Relaxed crystal structures

Sc4In4N (P4/mmm), relaxed in r2SCAN:
{"group": "P4/mmm", "cell": {"a": 4.47, "c": 8.937}, "sites": [["Sc", "2f", 0, 0.5, 0], ["Sc", "2h", 0.5, 0.5, 0.2572], ["In", "2g", 0, 0, 0.2329], ["In", "2e", 0, 0.5, 0.5], ["N", "1c", 0.5, 0.5, 0]]}

ScHfInN (P63mc), relaxed in PBEsol:
{"group": "P6_3mc", "cell": {"a": 3.238, "c": 14.577}, "sites": [["Sc", "2b", "1/3", "2/3", 0.082], ["Hf", "2b", "1/3", "2/3", 0.4191], ["In", "2b", "1/3", "2/3", 0.751], ["N", "2a", 0, 0, 0.0009]]}

LuHfInN (P63mc), relaxed in PBEsol:
{"group": "P6_3mc", "cell": {"a": 3.303, "c": 14.817}, "sites": [["Lu", "2b", "1/3", "2/3", 0.0883], ["Hf", "2b", "1/3", "2/3", 0.422], ["In", "2b", "1/3", "2/3", 0.7588], ["N", "2a", 0, 0, 0.0004]]}

ScHfInN (P-3m1), relaxed in PBEsol:
{"group": "P-3m1", "cell": {"a": 3.237, "c": 14.622}, "sites": [["Sc", "2d", "1/3", "2/3", 0.0808], ["Hf", "2d", "1/3", "2/3", 0.4168], ["In", "2d", "1/3", "2/3", 0.7505], ["N", "1a", 0, 0, 0], ["N", "1b", 0, 0, 0.5]]}

ScHfInN (P-6m2), relaxed in r2SCAN:
{"group": "P-6m2", "cell": {"a": 3.259, "c": 14.701}, "sites": [["Sc", "2h", "1/3", "2/3", 0.1706], ["Hf", "2i", "2/3", "1/3", 0.3339], ["In", "1e", "2/3", "1/3", 0], ["In", "1d", "1/3", "2/3", 0.5], ["N", "2g", 0, 0, 0.252]]}

Sc2Hf2InGaN2 (P3m1), relaxed in r2SCAN:
{"group": "P3m1", "cell": {"a": 3.241, "c": 14.262}, "sites": [["N", "1a", 0, 0, 0], ["Sc", "1b", "1/3", "2/3", 0.084], ["In", "1c", "2/3", "1/3", 0.2584], ["Hf", "1b", "1/3", "2/3", 0.4312], ["N", "1a", 0, 0, 0.5159], ["Sc", "1c", "2/3", "1/3", 0.6014], ["Ga", "1b", "1/3", "2/3", 0.7587], ["Hf", "1c", "2/3", "1/3", 0.9141]]}

Ca4In2N (I41/amd), relaxed in PBEsol:
{"group": "I4_1/amd", "origin": 1, "cell": {"a": 4.852, "c": 28.711}, "sites": [["N", "4a", 0, 0, 0], ["Ca", "8e", 0, 0, 0.2493], ["Ca", "8e", 0, 0, 0.0813], ["In", "8e", 0, 0, 0.4102]]}
